Relaxed surfaces of Lu2BiPtB3C3 (R3)

Miller indices refer to the conventional cell with roughly a = 4.7 Å, c = 24.1 Å. A slab's termination, or an adsorbate's site, needn't be the most stable one. Unless it was free, the lattice is the bulk crystal's, which may come from another functional.

A (0001) slab (6 B, 2 Bi, 6 C, 4 Lu and 2 Pt atoms), relaxed in r2SCAN with the first 10 atoms held:
20
Lattice="4.7025 0 0 -2.3513 4.0725 0 0 0 29.0559" pbc="T T F"
C 1.578 0.019 11.597
B 0.743 1.358 11.582
C 3.897 1.357 11.597
C 1.579 2.697 11.597
B -1.546 2.75 11.582
B 0.803 4.036 11.582
Lu 2.351 1.357 13.531
Bi 0 2.715 15.525
Pt 2.351 1.357 16.255
Lu 0 0 17.452
Bi 0 0 7.425
Pt 0 2.715 8.126
Lu 2.351 1.357 9.493
C 1.544 0 19.53
B 3.093 0.001 19.504
C -0.772 1.337 19.53
B 0.806 1.394 19.504
C 1.579 2.736 19.53
B 3.156 2.678 19.504
Lu 0 0 21.419

A (1 0 -1 10) slab (15 B, 5 Bi, 15 C, 10 Lu and 5 Pt atoms), relaxed in r2SCAN with the first 18 atoms held:
50
Lattice="4.7025 0 0 0 15.7091 0 0 0 25.1819" pbc="T T F"
Lu 0 13.703 11.062
C 3.897 2.545 11.341
B 0.743 2.536 11.353
Bi 0 10.387 11.361
Pt 2.351 11.927 11.414
Lu 0 7.037 11.719
C 1.578 3.701 12.014
B 3.155 3.741 12.055
B 0.805 4.853 12.702
C 3.93 4.907 12.716
Lu 2.351 1.513 13.112
C 1.546 6.064 13.39
B 3.094 6.055 13.402
Bi 2.351 13.906 13.411
Pt 0 15.446 13.463
Lu 2.351 10.556 13.768
C 3.929 7.22 14.063
B 0.803 7.26 14.104
Lu 0.138 0.072 7.692
C 1.641 12.14 8.196
B 2.92 12.741 8.226
C 4.017 13.656 8.533
B 0.877 13.454 8.604
Bi 2.242 6.801 9.13
Lu 2.155 10.108 9.114
C 1.591 14.755 9.239
B 3.14 14.805 9.254
Pt 4.557 8.477 9.406
Lu 2.335 3.692 9.768
C 3.969 0.231 9.915
B 0.842 0.238 9.997
C 1.596 1.427 10.609
B 3.169 1.381 10.6
C 1.586 8.435 14.724
B 3.172 8.387 14.689
Lu 0.011 4.98 15.196
B 0.746 9.548 15.49
C 3.901 9.533 15.461
Bi 4.695 1.686 15.551
Pt 2.338 3.206 15.705
Lu 4.402 14.253 15.992
C 1.57 10.676 16.183
B 3.142 10.686 16.193
C 3.941 11.946 16.722
B 0.8 11.967 16.666
C 1.532 13.402 16.905
Lu 2.34 8.118 16.973
B 2.74 12.696 17.054
Pt 0.029 6.387 17.551
Bi 2.373 4.976 17.801

A (10-17) slab (12 B, 4 Bi, 12 C, 8 Lu and 4 Pt atoms), relaxed in r2SCAN with the first 16 atoms held:
40
Lattice="4.7025 0 0 -2.3513 12.3609 0 0 0 24.8131" pbc="T T F"
Lu 0 9.228 10.486
Bi 2.351 0.23 10.689
Lu 2.351 3.55 10.944
Pt 0 1.74 10.996
B 0.805 6.911 11.094
C -0.773 6.962 11.117
C 1.546 7.992 11.973
B 3.094 7.981 11.984
C -0.773 9.02 12.829
B 0.803 9.053 12.876
Lu -2.351 12.359 13.091
Bi 0 3.361 13.294
Lu 0 6.68 13.549
Pt 2.351 4.871 13.601
B -1.546 10.042 13.699
C 1.579 10.093 13.721
C 3.97 2.501 7.87
Bi 2.253 9.418 7.913
B 0.548 3.094 7.981
Lu 2.445 6.31 8.042
Lu 4.509 0.346 8.428
B 3.206 3.761 8.443
C 1.646 3.959 8.405
Pt -0.138 11.047 8.454
C -0.773 4.93 9.283
B 0.778 4.948 9.325
C 1.605 5.913 10.219
B 3.182 5.923 10.285
C -0.811 11.064 14.622
B 0.733 11.081 14.636
B -1.567 12.096 15.517
C 1.561 12.077 15.514
Lu 2.049 3.245 15.856
Lu 2.292 9.552 15.94
Bi 2.34 6.402 16.107
Pt -0.009 7.698 16.137
C 1.58 0.884 16.246
B 3.143 0.908 16.206
B 0.38 1.572 16.702
C 3.872 2.286 16.677

A (01-18) slab (15 B, 5 Bi, 15 C, 10 Lu and 5 Pt atoms), relaxed in r2SCAN with the first 17 atoms held:
50
Lattice="4.7025 0 0 0 13.4326 0 0 0 26.4553" pbc="T T F"
Pt 0 1.864 11.406
B 0.805 7.087 11.601
C 3.93 7.052 11.645
Lu 2.351 10.4 11.6
C 1.546 5.97 12.433
B 3.094 5.962 12.42
Bi 0 12.672 12.414
Lu 2.351 1.471 13.173
B 0.803 4.834 13.241
C 3.929 4.888 13.221
Pt 2.351 12.004 13.803
C 1.579 3.76 14.042
B 3.156 3.794 13.998
Lu 0 7.108 13.996
B 0.743 2.669 14.817
C 3.897 2.677 14.83
Bi 2.351 9.379 14.81
Bi 4.696 5.742 7.483
B 2.736 12.184 8.147
C 1.516 12.879 8.201
C 3.938 11.464 8.545
Lu 2.342 7.771 8.585
B 0.8 11.479 8.58
Pt 2.345 5.046 8.767
Lu 4.409 0.333 9.114
C 1.569 10.25 9.186
B 3.141 10.271 9.185
Bi 2.329 2.606 10.022
B 0.742 9.211 9.998
C 3.9 9.2 10.025
Lu 4.701 4.816 10.681
B 3.161 8.135 10.892
C 1.582 8.186 10.86
C 1.601 1.615 15.65
Lu 0.008 11.575 15.561
B 3.176 1.566 15.652
Pt 4.627 8.676 16.24
B 0.849 0.471 16.346
C 3.979 0.468 16.417
Lu 2.33 3.885 16.372
C 1.597 12.806 17.232
B 3.148 12.86 17.22
Bi 4.581 6.058 17.336
Lu 2.149 8.412 17.875
B 0.883 11.63 18.064
C 4.021 11.828 18.093
Pt 2.225 5.675 18.491
B 2.924 11.009 18.606
Lu 0.151 0.645 18.652
C 1.646 10.429 18.742
